Relaxed point defects in AgGaS2 (I-42d)

Each is one defect in a periodic cell, named by the atoms that it adds and removes. Nearby atoms may have rearranged, and its site needn't be the most stable one. Unless it was free, the lattice is the bulk crystal's, which may come from another functional.

One Ag vacancy (Ag15Ga16S32), relaxed in r2SCAN:
63
Lattice="-11.5141 0 0 0 -11.5141 0 17.2712 17.2712 10.3876" pbc="T T T"
Ga -8.657 -8.663 0.027
Ag -5.757 -5.757 0
Ag 0 -5.757 0.01
Ga -2.857 -2.851 0.027
S -1.621 -1.348 1.178
S 1.621 1.348 1.178
S -7.423 -7.199 1.302
S -1.663 -7.202 1.311
S -4.091 -4.315 1.302
S 1.663 -4.312 1.311
S -7.41 -1.453 1.297
S -4.105 1.453 1.297
Ag -0.057 -2.806 2.509
Ga -2.857 -0.028 2.54
Ga 2.857 0.028 2.54
Ag 0.057 2.806 2.509
Ga -2.871 -5.753 2.602
Ga 2.871 -5.761 2.602
Ag -5.759 -2.883 2.606
Ag -5.755 2.883 2.606
S -1.421 -4.521 3.882
S 4.315 -4.549 3.911
S -4.309 -1.209 3.887
S 1.444 -1.217 3.871
S -1.444 1.217 3.871
S 4.309 1.209 3.887
S -4.315 4.549 3.911
S 1.421 4.521 3.882
Ag 2.869 -2.865 5.196
Ga 0 0 5.163
Ga 5.757 0 5.194
Ag -2.869 2.865 5.196
Ag 2.892 2.888 5.192
Ga 0 5.757 5.194
Ga 5.757 5.757 5.224
Ag 8.622 8.626 5.192
S 1.208 1.442 6.477
S 6.966 1.448 6.5
S 4.54 4.313 6.517
S 10.278 4.336 6.505
S 1.236 7.178 6.505
S 6.974 7.201 6.517
S 4.548 10.066 6.5
S 10.306 10.072 6.477
Ga 5.785 2.9 7.847
Ga 11.51 2.886 7.786
Ga 5.729 8.614 7.847
Ga 11.518 8.628 7.786
Ag 2.874 11.516 7.782
Ag 8.64 11.512 7.782
Ag 8.563 5.7 7.879
Ag 2.951 5.814 7.879
S 12.959 4.094 9.077
S 10.069 7.42 9.077
S 12.956 9.848 9.085
S 7.21 9.862 9.09
S 4.304 13.167 9.09
S 10.072 13.18 9.085
S 7.106 4.136 9.209
S 4.409 7.378 9.209
Ag 11.514 5.757 10.377
Ga 14.42 8.614 10.361
Ga 8.608 14.415 10.361
